Relaxed structures from a DFT study of N on As's site at the As core of the Lomer edge dislocation in GaAs (F-43m)

They can include metastable forms and reference structures, such as a clean host or a free molecule. Learned potentials proposed many of the starting structures, and made any amorphous part.

The defect in the dipole's cell (As279Ga280N, charge +2), relaxed in r2SCAN:
560
Lattice="19.9079 -20.1493 -2.0116 19.9108 20.1493 1.9971 0 0 16.0337" pbc="T T T"
Ga 27.791 -0.606 -0.052
Ga 19.979 -17.988 -0.011
As 22.068 -16.556 -0.014
As 18.11 -16.484 -0.012
Ga 20.449 -12.251 -0.014
Ga 24.437 -12.288 -0.015
Ga 16.55 -12.149 -0.011
Ga 12.635 -11.984 -0.007
As 26.511 -10.887 -0.015
As 18.534 -10.759 -0.012
As 22.457 -10.816 -0.014
As 10.618 -10.676 -0.005
As 14.64 -10.681 -0.011
Ga 8.623 -6.676 0
Ga 12.601 -6.678 -0.01
Ga 16.502 -6.57 -0.011
Ga 20.362 -6.487 -0.012
Ga 24.352 -6.486 -0.016
Ga 28.407 -6.423 -0.031
Ga 32.603 -6.347 0.018
As 10.614 -5.366 -0.004
As 6.718 -5.226 -0.001
As 14.508 -5.227 -0.008
As 18.354 -5.039 -0.009
As 22.303 -5.031 -0.011
As 26.317 -4.986 -0.016
As 30.464 -4.89 -0.049
Ga 9.399 -1.244 -0.007
Ga 11.831 -1.245 -0.002
Ga 5.562 -0.822 -0.004
Ga 15.674 -0.822 -0.006
Ga 1.562 -0.734 -0.004
Ga 19.683 -0.74 -0.009
Ga 23.709 -0.696 -0.017
Ga 37.368 -0.661 -0.005
As 34.653 -4.85 0.068
Ga 33.38 -0.743 0.337
As 19.592 -19.381 1.996
Ga 18.31 -15.086 1.997
Ga 22.273 -15.138 1.992
As 20.342 -13.667 1.993
As 24.358 -13.738 1.991
As 16.479 -13.522 1.995
Ga 18.534 -9.369 1.993
Ga 22.452 -9.376 1.992
Ga 26.486 -9.407 1.993
Ga 30.519 -9.399 1.993
Ga 10.615 -9.335 2
Ga 14.633 -9.337 1.994
As 8.606 -8.017 2.004
As 12.626 -8.018 1.996
As 16.581 -7.936 1.995
As 20.469 -7.906 1.994
As 24.453 -7.936 1.993
As 28.49 -7.888 1.993
Ga 10.611 -4.036 2
Ga 6.842 -3.867 2.006
Ga 14.386 -3.867 1.995
Ga 29.899 -3.692 1.993
Ga 18.149 -3.63 1.996
Ga 22.091 -3.607 1.995
Ga 26.094 -3.551 1.994
Ga 34.744 -3.167 1.991
As 8.79 -2.518 1.996
As 12.44 -2.52 2.006
As 5.126 -2.211 2
As 16.107 -2.212 2
As 20.028 -2.144 1.998
As 23.997 -2.112 1.996
As 37.07 -2.074 1.989
As 28.051 -2.009 1.995
N 33.491 -1.695 1.991
Ga 8.199 1.911 1.997
Ga 13.04 1.91 2.003
Ga 4.076 2.103 1.999
Ga 17.171 2.1 2.001
Ga 21.186 2.15 1.999
Ga 25.129 2.21 1.997
Ga 35.983 2.232 1.987
Ga 28.808 2.66 1.993
Ga 32.277 2.663 1.992
As 10.622 3.111 2
As 6.259 3.469 1.995
As 14.987 3.465 2.004
As 19.093 3.587 2.003
As 23.067 3.641 2
As 26.785 3.922 1.996
As 34.298 3.925 1.99
As 30.541 4.26 1.993
Ga 8.605 7.723 1.999
Ga 12.635 7.729 2.001
Ga 16.701 7.873 2.003
Ga 20.689 7.907 2.003
Ga 24.593 8.006 1.999
Ga 28.515 8.16 1.995
As 10.617 9.251 2
As 14.627 9.279 2
As 18.677 9.348 2.004
As 22.607 9.395 2.001
As 26.509 9.466 1.999
Ga 24.63 13.582 2
Ga 20.757 13.677 1.999
Ga 16.72 13.757 2.036
As 18.821 15.141 2.004
As 22.777 15.112 1.998
Ga 33.381 -0.742 3.645
As 34.654 -4.85 3.915
As 31.83 1.226 3.935
Ga 19.97 -17.993 4.002
As 22.06 -16.559 3.997
As 18.09 -16.504 3.997
Ga 20.447 -12.253 3.999
Ga 24.436 -12.288 3.997
Ga 16.549 -12.149 3.999
Ga 12.634 -11.987 4
As 26.51 -10.887 4
As 18.533 -10.759 3.999
As 22.456 -10.817 3.998
As 10.618 -10.677 4.004
As 14.638 -10.682 3.999
Ga 8.623 -6.677 4.01
Ga 12.6 -6.678 4
Ga 16.502 -6.57 4
Ga 20.362 -6.487 4
Ga 24.352 -6.485 4.002
Ga 28.408 -6.422 4.016
Ga 32.604 -6.346 3.967
As 10.614 -5.366 4.005
As 6.718 -5.226 4.008
As 14.507 -5.227 4.002
As 18.354 -5.039 4.001
As 22.302 -5.031 4.001
As 26.317 -4.986 4.004
As 30.465 -4.89 4.035
Ga 9.399 -1.243 4.003
Ga 11.831 -1.245 4.008
Ga 5.562 -0.821 4.006
Ga 15.674 -0.822 4.005
Ga 1.562 -0.734 4.007
Ga 19.683 -0.74 4.005
Ga 23.71 -0.696 4.01
Ga 37.368 -0.661 3.983
Ga 27.791 -0.605 4.042
As 7.756 0.527 3.999
As 13.483 0.524 4.01
As 3.694 0.702 4.003
As 17.551 0.697 4.006
As 21.577 0.75 4.005
As 25.605 0.818 4.004
As 35.476 0.851 3.972
As 29.319 1.302 3.972
Ga 10.622 4.641 4.005
Ga 6.417 4.912 4.002
Ga 14.825 4.912 4.008
Ga 18.876 5.012 4.007
Ga 22.846 5.057 4.005
Ga 26.685 5.297 3.999
Ga 34.378 5.295 3.99
Ga 30.536 5.56 3.993
As 8.59 6.219 4.004
As 12.652 6.221 4.006
As 16.789 6.415 4.008
As 20.808 6.481 4.007
As 24.671 6.627 4.003
As 28.527 6.826 4
As 32.54 6.831 3.993
Ga 14.641 10.769 4.005
Ga 18.671 10.8 4.006
Ga 22.599 10.789 4.005
Ga 26.508 10.812 4.004
As 16.664 12.248 4.004
As 24.559 12.214 4.004
As 12.624 12.281 4.005
As 20.663 12.254 4.004
Ga 22.991 16.523 4.002
Ga 19.045 16.572 4.002
As 21.121 18.014 3.999
As 32.848 -1.994 5.846
As 19.556 -19.399 6
Ga 18.298 -15.1 6.004
Ga 22.268 -15.141 6.003
As 20.333 -13.675 6.002
As 24.354 -13.739 6.001
As 16.472 -13.53 6
Ga 18.534 -9.37 6.004
Ga 22.453 -9.375 6.004
Ga 26.49 -9.403 6.008
Ga 30.532 -9.387 5.996
Ga 10.615 -9.338 6.01
Ga 14.631 -9.34 6.004
As 8.606 -8.019 6.014
As 12.625 -8.02 6.006
As 16.58 -7.938 6.005
As 20.469 -7.906 6.005
As 24.456 -7.936 6.007
As 28.497 -7.887 6.021
Ga 10.61 -4.035 6.008
Ga 6.837 -3.865 6.014
Ga 14.389 -3.865 6.004
Ga 18.161 -3.628 6.005
Ga 22.124 -3.599 6.005
Ga 26.206 -3.523 6.006
Ga 34.815 -3.513 5.986
Ga 30.544 -3.312 5.989
As 8.787 -2.518 6.004
As 12.44 -2.519 6.016
As 5.116 -2.212 6.008
As 16.113 -2.212 6.009
As 20.045 -2.145 6.007
As 24.048 -2.116 6.007
As 36.99 -2.099 5.981
As 28.21 -2.028 6.012
Ga 8.196 1.91 6.006
Ga 13.04 1.91 6.013
Ga 4.069 2.102 6.009
Ga 17.171 2.1 6.011
Ga 21.187 2.151 6.01
Ga 25.128 2.209 6.011
Ga 35.948 2.208 5.984
Ga 32.29 2.597 5.954
Ga 28.814 2.651 5.976
As 10.621 3.111 6.01
As 6.254 3.468 6.006
As 14.987 3.465 6.014
As 19.093 3.587 6.012
As 23.068 3.642 6.01
As 26.791 3.916 5.995
As 34.283 3.912 5.988
As 30.566 4.226 5.973
Ga 8.604 7.723 6.01
Ga 12.635 7.729 6.009
Ga 16.701 7.873 6.011
Ga 20.69 7.907 6.01
Ga 24.593 8.004 6.007
Ga 28.515 8.16 6.004
As 10.617 9.251 6.01
As 14.627 9.279 6.01
As 18.677 9.348 6.009
As 22.608 9.395 6.009
As 26.509 9.465 6.008
Ga 24.632 13.58 6.011
Ga 20.758 13.677 6.008
Ga 16.72 13.757 5.972
As 18.821 15.14 6
As 22.779 15.111 6.005
Ga 33.235 -0.635 7.934
Ga 19.952 -18.005 8.006
As 22.047 -16.567 8.003
As 18.07 -16.517 8.005
Ga 20.445 -12.255 8.005
Ga 24.438 -12.286 8.006
Ga 16.544 -12.156 8.007
Ga 12.63 -11.997 8.01
As 26.513 -10.884 8.011
As 18.529 -10.764 8.006
As 22.455 -10.818 8.006
As 10.618 -10.683 8.013
As 14.634 -10.689 8.007
Ga 8.624 -6.676 8.017
Ga 12.602 -6.677 8.008
Ga 16.507 -6.568 8.007
Ga 20.373 -6.482 8.007
Ga 24.378 -6.471 8.007
Ga 28.474 -6.358 8.006
Ga 32.587 -6.356 8.002
As 10.615 -5.365 8.013
As 6.719 -5.226 8.016
As 14.51 -5.226 8.01
As 18.361 -5.039 8.009
As 22.318 -5.029 8.009
As 26.352 -4.973 8.009
As 34.693 -4.955 8
As 30.533 -4.829 7.991
Ga 9.396 -1.242 8.011
Ga 11.829 -1.243 8.016
Ga 5.551 -0.822 8.013
Ga 15.676 -0.821 8.013
Ga 1.54 -0.739 8.013
Ga 19.689 -0.74 8.012
Ga 23.724 -0.696 8.012
Ga 37.322 -0.698 7.992
Ga 27.815 -0.619 8.015
As 7.749 0.526 8.008
As 13.483 0.524 8.019
As 3.679 0.698 8.011
As 17.554 0.697 8.015
As 21.583 0.75 8.013
As 25.618 0.819 8.012
As 35.43 0.82 7.985
As 29.287 1.336 7.999
As 31.773 1.326 7.997
Ga 10.622 4.642 8.014
Ga 6.414 4.912 8.011
Ga 14.824 4.914 8.016
Ga 18.875 5.013 8.015
Ga 22.846 5.058 8.014
Ga 26.689 5.29 8.002
Ga 34.371 5.285 7.994
Ga 30.545 5.533 7.984
As 8.588 6.218 8.014
As 12.652 6.223 8.015
As 16.789 6.417 8.017
As 20.808 6.482 8.015
As 24.675 6.624 8.009
As 28.537 6.81 7.999
As 32.537 6.823 7.998
Ga 14.638 10.784 8.007
Ga 18.662 10.81 8.002
Ga 22.6 10.787 8.014
Ga 26.511 10.807 8.016
As 24.561 12.21 8.014
As 12.627 12.309 7.999
As 16.657 12.271 7.985
As 20.664 12.253 8.012
Ga 22.976 16.524 8.009
Ga 19.004 16.569 8.006
As 21.095 18.009 8.005
As 19.556 -19.399 10.012
Ga 18.297 -15.101 10.007
Ga 22.267 -15.142 10.005
As 20.332 -13.677 10.006
As 24.354 -13.741 10.005
As 16.472 -13.53 10.013
Ga 18.537 -9.368 10.008
Ga 22.46 -9.371 10.007
Ga 26.507 -9.384 10.009
Ga 30.531 -9.385 10.01
Ga 10.616 -9.338 10.015
Ga 14.633 -9.339 10.008
As 8.607 -8.019 10.02
As 12.626 -8.02 10.012
As 16.582 -7.937 10.01
As 20.474 -7.905 10.01
As 24.465 -7.929 10.009
As 28.517 -7.858 10.01
Ga 10.61 -4.035 10.017
Ga 6.836 -3.865 10.022
Ga 14.389 -3.865 10.012
Ga 18.164 -3.628 10.013
Ga 22.131 -3.597 10.012
Ga 26.221 -3.514 10.011
Ga 34.83 -3.508 10.008
Ga 30.55 -3.348 10.01
As 8.786 -2.518 10.012
As 12.44 -2.519 10.023
As 5.114 -2.213 10.017
As 16.115 -2.212 10.017
As 20.049 -2.145 10.015
As 24.055 -2.115 10.013
As 36.992 -2.106 10.006
As 28.225 -2.025 10.012
As 32.837 -2.008 10.008
Ga 8.192 1.909 10.014
Ga 13.039 1.911 10.021
Ga 4.061 2.099 10.016
Ga 17.171 2.101 10.018
Ga 21.186 2.151 10.016
Ga 25.126 2.208 10.015
Ga 35.919 2.191 10.004
Ga 28.799 2.669 10.01
Ga 32.267 2.658 10.009
As 10.62 3.111 10.018
As 6.249 3.466 10.013
As 14.987 3.467 10.022
As 19.092 3.588 10.021
As 23.065 3.643 10.018
As 26.777 3.926 10.013
As 34.282 3.923 10.007
As 30.536 4.261 10.009
Ga 8.609 7.728 10.016
Ga 12.636 7.735 10.016
Ga 16.701 7.879 10.017
Ga 20.687 7.911 10.015
Ga 24.597 7.999 10.016
Ga 28.525 8.139 10.012
As 10.621 9.259 10.016
As 14.627 9.287 10.013
As 18.676 9.356 10.011
As 22.611 9.392 10.017
As 26.519 9.452 10.016
Ga 24.633 13.582 10.017
Ga 16.758 13.698 10.012
Ga 20.762 13.678 10.015
As 18.82 15.135 10.011
As 22.78 15.112 10.013
Ga 19.97 -17.994 12.01
As 22.06 -16.56 12.009
As 18.09 -16.505 12.013
Ga 20.448 -12.253 12.007
Ga 24.439 -12.286 12.007
Ga 16.55 -12.149 12.013
Ga 12.634 -11.987 12.019
As 26.514 -10.885 12.006
As 18.534 -10.76 12.011
As 22.458 -10.817 12.008
As 10.618 -10.677 12.02
As 14.639 -10.682 12.014
Ga 8.624 -6.677 12.024
Ga 12.603 -6.678 12.015
Ga 16.506 -6.569 12.013
Ga 20.373 -6.483 12.013
Ga 24.377 -6.471 12.013
Ga 28.474 -6.359 12.014
Ga 32.587 -6.356 12.017
As 10.616 -5.366 12.021
As 6.719 -5.226 12.024
As 14.51 -5.227 12.017
As 18.361 -5.039 12.016
As 22.317 -5.029 12.015
As 26.351 -4.973 12.013
As 34.693 -4.955 12.017
As 30.533 -4.829 12.028
Ga 9.396 -1.243 12.019
Ga 11.829 -1.243 12.024
Ga 5.551 -0.822 12.022
Ga 15.676 -0.822 12.02
Ga 1.54 -0.739 12.024
Ga 19.689 -0.74 12.018
Ga 23.724 -0.696 12.015
Ga 37.322 -0.698 12.019
Ga 27.815 -0.619 12.008
As 7.749 0.525 12.016
As 13.483 0.524 12.027
As 3.679 0.697 12.02
As 17.554 0.697 12.022
As 21.583 0.75 12.02
As 25.618 0.819 12.017
As 35.43 0.82 12.024
As 29.287 1.336 12.021
As 31.773 1.326 12.021
Ga 10.623 4.644 12.021
Ga 6.416 4.913 12.017
Ga 14.824 4.917 12.024
Ga 18.874 5.016 12.023
Ga 22.842 5.062 12.021
Ga 26.688 5.291 12.024
Ga 34.37 5.285 12.019
Ga 30.544 5.533 12.036
As 8.591 6.221 12.02
As 12.653 6.227 12.022
As 16.788 6.422 12.025
As 20.804 6.489 12.024
As 24.674 6.625 12.023
As 28.537 6.81 12.025
As 32.536 6.823 12.016
Ga 14.64 10.774 12.022
Ga 18.675 10.793 12.023
Ga 22.601 10.789 12.021
Ga 26.512 10.807 12.016
As 16.674 12.239 12.021
As 24.562 12.21 12.018
As 12.63 12.295 12.021
As 20.665 12.254 12.02
Ga 22.974 16.524 12.018
Ga 19.006 16.56 12.018
As 21.092 18.007 12.016
Ga 33.235 -0.634 12.082
As 19.592 -19.382 14.016
Ga 18.31 -15.086 14.013
Ga 22.273 -15.138 14.013
As 20.342 -13.668 14.013
As 24.358 -13.737 14.012
As 16.478 -13.522 14.017
Ga 18.535 -9.369 14.016
Ga 22.454 -9.376 14.013
Ga 26.49 -9.404 14.01
Ga 30.532 -9.387 14.024
Ga 10.615 -9.335 14.024
Ga 14.633 -9.338 14.018
As 8.606 -8.018 14.029
As 12.626 -8.019 14.02
As 16.582 -7.936 14.018
As 20.471 -7.906 14.017
As 24.457 -7.936 14.013
As 28.496 -7.888 13.998
Ga 10.61 -4.036 14.025
Ga 6.837 -3.866 14.03
Ga 14.389 -3.866 14.019
Ga 18.161 -3.629 14.02
Ga 22.123 -3.6 14.019
Ga 26.205 -3.523 14.015
Ga 34.816 -3.512 14.031
Ga 30.542 -3.312 14.03
As 8.787 -2.518 14.02
As 12.44 -2.52 14.03
As 5.116 -2.213 14.026
As 16.113 -2.213 14.025
As 20.045 -2.146 14.022
As 24.048 -2.117 14.019
As 36.991 -2.099 14.031
As 28.209 -2.028 14.011
Ga 8.197 1.91 14.021
Ga 13.04 1.911 14.028
Ga 4.07 2.101 14.022
Ga 17.171 2.101 14.025
Ga 21.186 2.152 14.022
Ga 25.127 2.21 14.018
Ga 35.948 2.208 14.025
Ga 28.814 2.651 14.045
As 10.622 3.112 14.024
As 6.255 3.468 14.02
As 14.987 3.467 14.029
As 19.092 3.589 14.027
As 23.067 3.644 14.024
As 26.791 3.916 14.03
As 34.282 3.912 14.025
As 30.566 4.226 14.046
Ga 8.61 7.728 14.025
Ga 12.636 7.734 14.027
Ga 16.7 7.879 14.03
Ga 20.686 7.911 14.031
Ga 24.592 8.005 14.025
Ga 28.514 8.16 14.02
As 10.621 9.259 14.027
As 14.627 9.287 14.031
As 18.674 9.356 14.036
As 22.607 9.396 14.026
As 26.509 9.465 14.023
Ga 24.633 13.581 14.023
Ga 16.758 13.698 14.03
Ga 20.762 13.678 14.025
As 18.82 15.134 14.026
As 22.781 15.111 14.022
Ga 32.29 2.597 14.064
As 32.848 -1.995 14.17
As 7.756 0.527 16.024
As 13.482 0.524 16.034
As 3.694 0.702 16.027
As 17.551 0.697 16.03
As 21.576 0.751 16.027
As 25.604 0.818 16.024
As 35.476 0.85 16.038
As 29.319 1.302 16.048
Ga 10.623 4.642 16.029
Ga 6.417 4.913 16.025
Ga 14.824 4.914 16.032
Ga 18.875 5.012 16.031
Ga 22.845 5.058 16.029
Ga 26.685 5.297 16.027
Ga 34.378 5.294 16.022
Ga 30.536 5.561 16.026
As 8.591 6.219 16.027
As 12.653 6.223 16.03
As 16.789 6.417 16.033
As 20.808 6.482 16.033
As 24.671 6.628 16.029
As 28.527 6.826 16.024
As 32.54 6.831 16.021
Ga 14.638 10.784 16.037
Ga 18.661 10.811 16.044
Ga 22.598 10.789 16.03
Ga 26.508 10.812 16.028
As 24.558 12.213 16.028
As 12.627 12.309 16.044
As 20.663 12.255 16.029
Ga 22.976 16.523 16.027
Ga 19.004 16.569 16.031
As 21.096 18.009 16.026
As 31.829 1.226 16.083
As 16.657 12.271 16.057
